Relaxed surfaces of Cs2NaTlF6 (Fm-3m)

Miller indices refer to the conventional cell with roughly a = 9.0 Å. A slab's termination, or an adsorbate's site, needn't be the most stable one. Unless it was free, the lattice is the bulk crystal's, which may come from another functional.

A (100) slab (6 Cs, 18 F, 3 Na and 3 Tl atoms), relaxed in r2SCAN+rVV10:
30
Lattice="6.3035 0 0 0 6.3035 0 0 0 29.7518" pbc="T T F"
F 0 0 8.196
Cs 3.152 0 8.313
Tl 0 0 10.32
F 1.615 1.494 10.375
F 4.688 1.494 10.375
F 1.615 4.809 10.375
F 4.688 4.809 10.375
Na 3.152 3.152 10.55
F 0 0 12.499
Cs 0 3.152 12.566
Cs 3.152 0 12.656
F 3.152 3.152 12.718
Na 0 0 14.876
F 1.607 1.622 14.876
F 4.696 1.622 14.876
Tl 3.152 3.152 14.876
F 1.607 4.681 14.876
F 4.696 4.681 14.876
F 3.152 3.152 17.034
Cs 3.152 0 17.096
Cs 0 3.152 17.185
F 0 0 17.252
Na 3.152 3.152 19.202
Tl 0 0 19.432
F 1.615 1.494 19.377
F 4.688 1.494 19.377
F 1.615 4.809 19.377
F 4.688 4.809 19.377
Cs 3.152 0 21.439
F 0 0 21.556

A (100) slab (6 Cs, 18 F, 3 Na and 3 Tl atoms), relaxed in r2SCAN+rVV10 with the first 10 atoms held:
30
Lattice="6.3035 0 0 0 6.3035 0 0 0 27.5791" pbc="T T F"
F 3.152 3.152 12.647
Cs 3.152 0 12.703
Cs 0 3.152 12.703
F 0 0 12.759
Tl 0 0 14.932
F 1.536 1.536 14.932
F 4.767 1.536 14.932
Na 3.152 3.152 14.932
F 1.536 4.767 14.932
F 4.767 4.767 14.932
F 0 0 8.157
Cs 3.152 0 8.293
Cs 0 3.152 8.293
F 3.152 3.152 8.304
Na 0 0 10.377
F 1.618 1.618 10.467
F 4.686 1.618 10.467
Tl 3.152 3.152 10.48
F 1.618 4.686 10.467
F 4.686 4.686 10.467
F 0 0 17.12
Cs 3.152 0 17.18
Cs 0 3.152 17.18
F 3.152 3.152 17.162
Tl 3.152 3.152 19.331
Na 0 0 19.397
F 1.652 1.652 19.413
F 4.652 1.652 19.413
F 1.652 4.652 19.413
F 4.652 4.652 19.413

A (110) slab (8 Cs, 24 F, 4 Na and 4 Tl atoms), relaxed in r2SCAN+rVV10:
40
Lattice="6.3035 0 0 0 8.9145 0 0 0 28.9079" pbc="T T F"
F 1.495 0 8.367
F 4.809 0 8.367
Tl 3.152 0 9.65
Cs 0 2.098 9.696
Cs 0 6.817 9.696
F 3.152 2.25 9.768
F 3.152 6.665 9.768
Na 3.152 4.457 9.933
F 1.652 0 11.281
F 4.651 0 11.281
F 1.473 4.457 11.279
F 4.83 4.457 11.279
Na 0 0 12.874
Cs 3.152 2.19 12.868
F 0 2.288 12.862
Tl 0 4.457 12.875
F 0 6.626 12.862
Cs 3.152 6.725 12.868
F 1.552 4.457 14.387
F 4.751 4.457 14.387
F 1.599 0 14.521
F 4.704 0 14.521
Tl 3.152 0 16.033
F 3.152 2.169 16.046
Cs 0 2.267 16.04
Na 3.152 4.457 16.034
Cs 0 6.647 16.04
F 3.152 6.745 16.046
F 1.679 0 17.629
F 4.625 0 17.629
F 1.5 4.457 17.627
F 4.804 4.457 17.627
Na 0 0 18.975
F 0 2.208 19.139
F 0 6.707 19.139
Cs 3.152 2.36 19.212
Cs 3.152 6.555 19.212
Tl 0 4.457 19.257
F 1.657 4.457 20.541
F 4.647 4.457 20.541

A (111) slab (12 Cs, 36 F, 6 Na and 6 Tl atoms), relaxed in r2SCAN+rVV10:
60
Lattice="6.3035 0 0 0 10.918 0 0 0 31.8204" pbc="T T F"
Na 0 10.913 8.485
F 1.641 0.898 9.397
F 4.662 0.898 9.397
F 3.152 3.577 9.54
Cs 0 3.808 9.527
F 0 9.064 9.46
F 1.548 6.421 9.611
F 4.756 6.421 9.611
Cs 3.152 8.924 9.575
Tl 3.152 1.818 10.69
Tl 0 7.286 10.778
F 3.152 0.035 11.921
F 1.585 2.658 11.976
F 4.719 2.658 11.976
Cs 3.152 5.432 11.999
F 1.522 8.227 12.024
F 4.782 8.227 12.024
Cs 0 0.016 12.096
F 0 5.502 12.069
Na 0 3.631 13.337
Na 3.152 9.105 13.353
Cs 3.152 1.832 14.596
Cs 0 7.267 14.622
F 0 1.774 14.659
F 1.618 4.557 14.662
F 4.685 4.557 14.662
F 3.152 7.235 14.656
F 1.541 10.046 14.653
F 4.762 10.046 14.653
Tl 0 0 15.91
Tl 3.152 5.459 15.91
F 1.541 0.872 17.168
F 4.762 0.872 17.168
Cs 0 3.651 17.198
F 3.152 3.683 17.164
F 1.618 6.361 17.158
F 4.685 6.361 17.158
F 0 9.144 17.161
Cs 3.152 9.086 17.224
Na 3.152 1.813 18.468
Na 0 7.287 18.483
Cs 0 10.902 19.724
F 1.522 2.691 19.796
F 4.782 2.691 19.796
F 0 5.416 19.752
Cs 3.152 5.486 19.822
F 1.585 8.26 19.845
F 4.719 8.26 19.845
F 3.152 10.883 19.9
Tl 0 3.632 21.042
Tl 3.152 9.1 21.13
Cs 3.152 1.994 22.245
F 1.548 4.497 22.209
F 4.756 4.497 22.209
Cs 0 7.11 22.294
F 3.152 7.341 22.28
F 0 1.854 22.36
F 1.641 10.02 22.424
F 4.662 10.02 22.424
Na 0 0.005 23.335

A (210) slab (12 Cs, 36 F, 6 Na and 6 Tl atoms), relaxed in r2SCAN+rVV10:
60
Lattice="8.9145 0 0 -4.4573 9.9667 0 0 0 28.3401" pbc="T T F"
F 4.388 4.139 8.206
Cs 2.378 9.32 8.323
F 2.287 6.181 8.937
F -0.23 1.208 9.248
F -2.304 5.94 9.154
Tl 4.439 5.911 9.246
F 4.573 0.972 9.29
Na -0.03 6.104 9.334
Cs 2.152 2.74 9.967
F 4.411 7.875 9.986
Cs 6.646 2.955 10.199
F 0.123 8.023 10.229
Na 0.021 0.03 11.12
F 0.047 4.867 11.136
F 4.386 5.032 11.205
F 2.17 9.924 11.244
Tl -0.025 9.963 11.189
F -2.182 9.959 11.286
F 4.441 1.952 12.155
Cs -2.242 7.009 12.184
Cs 2.232 6.99 12.219
F 0.008 2.026 12.251
F 6.752 4.018 13.135
F -0.015 8.975 13.125
Tl 0.009 3.979 13.153
F 2.169 3.997 13.166
Na 4.446 3.971 13.183
F 4.466 8.885 13.197
F -0.013 5.943 14.078
Cs 2.226 1.004 14.184
Cs 6.689 0.989 14.157
F 4.47 6.017 14.262
F -0.009 3.075 15.143
F 4.473 2.985 15.215
F -2.294 7.942 15.205
Na 0.012 7.989 15.158
F 2.288 7.963 15.174
Tl 4.448 7.981 15.187
Cs 2.226 4.97 16.121
F 4.449 9.934 16.089
F 4.473 0.042 16.185
Cs 6.699 4.951 16.156
F 2.287 2.036 17.096
F 6.64 2.001 17.055
F 0.071 6.928 17.135
Na -0.021 1.963 17.22
Tl 4.482 1.997 17.152
F 4.411 7.093 17.204
F 4.334 3.937 18.112
Cs -2.189 9.005 18.141
F 0.046 4.085 18.354
Cs 2.305 9.22 18.373
F 4.342 1.021 19.05
Na 4.487 5.856 19.006
F 0.23 0.785 19.092
Tl 0.018 6.049 19.094
F -2.153 6.02 19.186
F 2.171 5.779 19.403
Cs 2.079 2.64 20.017
F 0.069 7.821 20.134
